Relaxed crystal structures

MnSO4·H2O (C2/c), relaxed in r2SCAN+U+rVV10:
{"group": "C2/c", "cell": {"a": 6.935, "b": 7.805, "c": 7.731, "beta": 116.22}, "sites": [["Mn", "4c", 0.25, 0.25, 0], ["H", "8f", 0.0891, 0.0308, 0.7098], ["S", "4e", 0, 0.4062, 0.25], ["O", "4e", 0, 0.896, 0.25], ["O", "8f", 0.0146, 0.2989, 0.1], ["O", "8f", 0.1937, 0.4818, 0.8365]]}

MnO(OH) (Cmc21), relaxed in r2SCAN+U+rVV10:
{"group": "Cmc2_1", "cell": {"a": 2.896, "b": 11.527, "c": 4.376}, "sites": [["Mn", "4a", 0, 0.6803, 0.25], ["O", "4a", 0, 0.2903, 0.2517], ["O", "4a", 0, 0.0656, 0.2557], ["H", "4a", 0, 0.0148, 0.0716]]}

NaMn2O3(OH) (P21/m), relaxed in r2SCAN+U+rVV10:
{"group": "P2_1/m", "cell": {"a": 5.665, "b": 2.869, "c": 9.777, "beta": 94.86}, "sites": [["Na", "2e", 0.2526, 0.25, 0.0007], ["Mn", "2e", 0.5889, 0.25, 0.2723], ["Mn", "2e", 0.9191, 0.25, 0.7293], ["O", "2e", 0.9532, 0.25, 0.1564], ["O", "2e", 0.5521, 0.25, 0.8398], ["O", "2e", 0.2406, 0.25, 0.3757], ["O", "2e", 0.2511, 0.25, 0.6278], ["H", "2e", 0.2428, 0.25, 0.4847]]}

NaMn2O3(OH) (P-1), relaxed in r2SCAN+U+rVV10:
{"group": "P-1", "cell": {"a": 3.168, "b": 5.744, "c": 9.827, "alpha": 90.16, "beta": 94.22, "gamma": 63.25}, "sites": [["Na", "2i", -0.0011, 0.2525, 0.0003], ["Mn", "2i", 0.6738, 0.0786, 0.2685], ["Mn", "2i", 0.6615, 0.5887, 0.2713], ["O", "2i", 0.3942, 0.9031, 0.1563], ["O", "2i", 0.4033, 0.3994, 0.1588], ["O", "2i", 0.991, 0.2529, 0.374], ["O", "2i", 0.9799, 0.7555, 0.3698], ["H", "2i", 1.0032, 0.2482, 0.4793]]}

NaMn2O3(OH) (Pc), relaxed in r2SCAN+U+rVV10:
{"group": "Pc", "cell": {"a": 3.161, "b": 9.869, "c": 5.737, "beta": 116.78}, "sites": [["Na", "2a", 0, 0.0004, 0.25], ["Mn", "2a", 0.3991, 0.2702, 0.0954], ["Mn", "2a", 0.4113, 0.2725, 0.6053], ["O", "2a", 0.6469, 0.1584, 0.9127], ["O", "2a", 0.6389, 0.1608, 0.4089], ["O", "2a", 0.1113, 0.3749, 0.2766], ["O", "2a", 0.1214, 0.3706, 0.7787], ["H", "2a", 0.1239, 0.4794, 0.2787]]}

NaMn2O3(OH) (Cmc21), relaxed in r2SCAN+U+rVV10:
{"group": "Cmc2_1", "cell": {"a": 2.878, "b": 23.944, "c": 4.559}, "sites": [["Na", "4a", 0, 0.7189, 0.25], ["Mn", "4a", 0, 0.5852, 0.248], ["Mn", "4a", 0, 0.1503, 0.7497], ["O", "4a", 0, 0.0304, 0.2556], ["O", "4a", 0, 0.1388, 0.2511], ["O", "4a", 0, 0.5963, 0.7505], ["O", "4a", 0, 0.7044, 0.75], ["H", "4a", 0, 0.006, 0.0795]]}
